Hf5CoZn4 (P4/mmm)

The starting structure is a guess, made by putting other elements into a known structure and scaling its cell.

r2SCAN: meta-GGA DFT (our DFT code), gave the structure
HSE06: hybrid DFT (our DFT code), at the r2SCAN geometry
PBEsol: plane-wave DFT (our DFT code), relaxed for itself
SevenNet-l3i5: machine-learned potential, relaxed for itself

Computing times, on virtual CPUs of a shared AMD EPYC server
Method | k-points | One run
r2SCAN (our DFT code) | 9×9×2 | 51 s on 1 CPU
r2SCAN (VASP) | 9×9×2 | not given
PBEsol (our DFT code) | 9×9×2 | 39 s on 1 CPU
v2-sregTM (VASP) | 9×9×2 | not given
r2SCAN+rVV10 (our DFT code) | 9×9×2 | 42 s on 1 CPU
HSE06 (our DFT code) | 9×9×2 | 37 s on 8 CPUs
SevenNet-l3i5 | n/a | under 1 s on 1 CPU
One run is the wall time to compute the 10-atom cell from scratch, at fixed geometry with those k-points, plus any analysis of its bands, orbitals and charges, which differs between methods.

The properties listed below are for a state with no moment on Co. HSE06 tends to make a metal's bands too wide and its moments too large, so a GGA is often nearer to measurement. The density of states is a broadened average over interpolated bands, and can be 20% or more from the value at the Fermi level itself.

data_Hf5CoZn4
_symmetry_space_group_name_H-M 'P4/mmm'
_symmetry_Int_Tables_number 123
_cell_length_a 3.237
_cell_length_b 3.237
_cell_length_c 16.369
_cell_angle_alpha 90
_cell_angle_beta 90
_cell_angle_gamma 90
loop_
_atom_site_label
_atom_site_fract_x
_atom_site_fract_y
_atom_site_fract_z
Co1 0.5 0.5 0.5
Zn1 0.5 0.5 0.1016
Zn2 0.5 0.5 0.3052
Hf1 0 0 0
Hf2 0 0 0.2038
Hf3 0 0 0.4081

At 0 K, PBEsol finds no imaginary vibration at the zone centre, though SevenNet-l3i5 finds it unstable, with imaginary vibration in a supercell of 40 atoms (down to 85i cm⁻¹).

Property | r2SCAN | HSE06 | PBEsol | SevenNet-l3i5
Formation energy (eV/atom) | −0.226 | n/a | −0.243 | −0.259
Volume per atom (Å³) | 17.15 | n/a | 16.81 | 17.54
Bulk modulus (GPa) | n/a | n/a | 136 | 125
Density of states at E_F (states/eV per atom) | 0.44 | 0.31 | 0.47 | n/a
Highest phonon at Γ (cm⁻¹) | n/a | n/a | 181 | 172

It has no band gap in r2SCAN, and the states at the Fermi level are mainly Hf d and Co d. It has none in HSE06 either.